Relaxed point defects in HfGaSe3 (R-3)

Each is one defect in a periodic cell, named by the atoms that it adds and removes. Nearby atoms may have rearranged, and its site needn't be the most stable one. Unless it was free, the lattice is the bulk crystal's, which may come from another functional.

One Se vacancy (Ga14Hf14Se41), relaxed in r2SCAN+D4:
69
Lattice="3.3426 9.6492 -6.4482 -6.6852 7.7194 6.4482 10.0278 1.9298 6.4482" pbc="T T T"
Se 0.948 5.848 -1.723
Se 4.626 7.931 -1.684
Se 1.273 9.472 -1.666
Se 1.273 13.536 -1.724
Se 7.994 9.514 -1.614
Se 4.34 11.568 -1.643
Ga 3.337 5.9 -1.218
Ga -0.001 11.494 -1.189
Ga 6.753 11.594 -1.165
Hf -0.007 3.916 -0.087
Hf 0.092 15.164 -0.073
Hf 0.018 7.709 -0.046
Hf 6.742 7.743 -0.017
Hf 3.379 9.641 -0.005
Hf 3.414 13.467 -0.014
Hf 10.141 9.65 0.07
Ga -2.138 16.546 0.903
Ga 3.379 5.766 1.131
Ga 0.029 11.51 1.159
Ga 6.76 11.559 1.189
Se -1.187 2.146 1.474
Se 2.164 3.663 1.555
Se -0.908 5.821 1.599
Se 5.772 5.807 1.608
Se 2.172 7.853 1.598
Se 8.869 7.888 1.642
Se -1.187 9.442 1.635
Se 5.53 9.479 1.627
Se 12.332 9.492 1.576
Se 2.445 11.552 1.613
Se 5.499 13.642 1.624
Se 2.132 15.242 1.629
Se 9.162 11.604 1.658
Se -1.148 13.574 1.691
Se 7.889 5.664 4.717
Se -2.067 11.516 4.703
Se 4.535 4.058 4.789
Se 1.196 5.635 4.815
Se 4.277 7.714 4.824
Se -5.517 9.836 4.812
Se 1.189 9.793 4.824
Se 7.902 9.801 4.801
Se 4.556 11.401 4.824
Se 7.623 13.432 4.8
Se 0.968 13.484 4.842
Se 4.583 15.582 4.817
Se 7.704 1.96 4.89
Se -2.489 7.68 4.932
Se 7.918 17.201 4.955
Ga -0.029 7.71 5.269
Ga 6.706 7.722 5.258
Ga 3.389 13.497 5.284
Ga 9.723 2.518 6.153
Hf -3.251 9.875 6.193
Hf 6.694 3.893 6.411
Hf 3.349 9.622 6.45
Hf 6.726 15.417 6.437
Hf 3.344 5.799 6.461
Hf 0.07 11.58 6.49
Hf 6.695 11.563 6.47
Ga -0.025 7.696 7.619
Ga 6.683 7.708 7.609
Ga 3.389 13.513 7.639
Se -1.305 9.781 8.014
Se 5.458 5.639 8.09
Se 2.38 7.72 8.089
Se 5.463 9.775 8.089
Se 2.144 11.411 8.09
Se 5.788 13.459 8.108
